Relaxed structures: RbO8

Films of RbO8 with (100) faces were cut to different thicknesses. Each has the bulk's composition, and bare surfaces. The in-plane lattice was held at the bulk's, and all atoms relaxed.

The (100) surface of RbO8 (C2/m), 7.0 Å film, relaxed in PBEsol:
18
Lattice="5.4015 0 0 0 6.5815 0 0 0 18.5376" pbc="T T F"
O 0.946 0.195 6.788
O 3.577 0.195 6.788
O 4.962 1.852 6.769
O 4.962 5.12 6.768
O 1.009 0.195 8.01
O 3.515 0.195 8.01
O 4.962 1.923 8.013
Rb 2.262 3.499 7.999
O 4.962 5.048 8.011
Rb 4.962 0.203 10.538
O 2.262 1.778 10.525
O 0.814 3.507 10.527
O 3.709 3.507 10.527
O 2.262 5.235 10.526
O 0.876 3.506 11.75
O 3.647 3.506 11.75
O 2.262 1.849 11.768
O 2.262 5.164 11.77

The (100) surface of RbO8 (C2/m), 10.5 Å film, relaxed in PBEsol:
27
Lattice="5.4015 0 0 0 6.5815 0 0 0 22.0484" pbc="T T F"
O 4.962 5.566 5.907
O 0.959 0.426 6.63
O 3.564 0.426 6.63
O 4.962 4.986 6.993
O 4.962 1.949 7.335
O 0.978 6.485 7.733
O 3.546 6.485 7.733
Rb 2.262 3.51 7.936
O 4.962 1.433 8.465
O 2.262 1.822 10.383
O 0.802 3.571 10.409
O 3.721 3.571 10.409
O 2.262 5.318 10.413
Rb 4.962 0.274 11.024
O 2.262 1.812 11.635
O 0.802 3.558 11.64
O 3.721 3.558 11.64
O 2.262 5.307 11.666
O 4.962 5.696 13.584
Rb 2.262 3.62 14.112
O 0.978 0.645 14.315
O 3.546 0.645 14.315
O 4.962 5.181 14.714
O 4.962 2.143 15.055
O 0.959 0.122 15.419
O 3.564 0.122 15.419
O 4.962 1.564 16.141

The (100) surface of RbO8 (C2/m), 14.0 Å film, relaxed in PBEsol:
36
Lattice="5.4015 0 0 0 6.5815 0 0 0 25.5592" pbc="T T F"
O 4.962 5.872 5.651
O 4.962 5.091 6.599
O 0.962 0.561 6.654
O 3.561 0.561 6.654
O 0.969 6.407 7.627
O 3.554 6.407 7.627
O 4.962 1.896 7.688
Rb 2.262 3.542 7.807
O 4.962 1.124 8.655
O 2.262 1.925 10.279
O 0.818 3.656 10.298
O 3.705 3.656 10.298
O 2.262 5.362 10.283
Rb 4.962 0.355 11.478
O 2.262 1.914 11.527
O 0.815 3.654 11.526
O 3.709 3.654 11.526
O 2.262 5.372 11.53
O 1.008 0.321 14.033
O 3.515 0.321 14.033
O 4.962 2.061 14.032
O 4.962 5.185 14.03
Rb 2.262 3.62 14.081
O 1.005 0.319 15.261
O 3.519 0.319 15.261
O 4.962 2.051 15.281
O 4.962 5.195 15.276
O 2.262 2.851 16.904
Rb 4.962 0.433 17.753
O 2.262 2.08 17.871
O 0.854 4.15 17.932
O 3.67 4.15 17.932
O 0.861 3.415 18.905
O 3.663 3.415 18.905
O 2.262 5.466 18.961
O 2.262 4.685 19.909
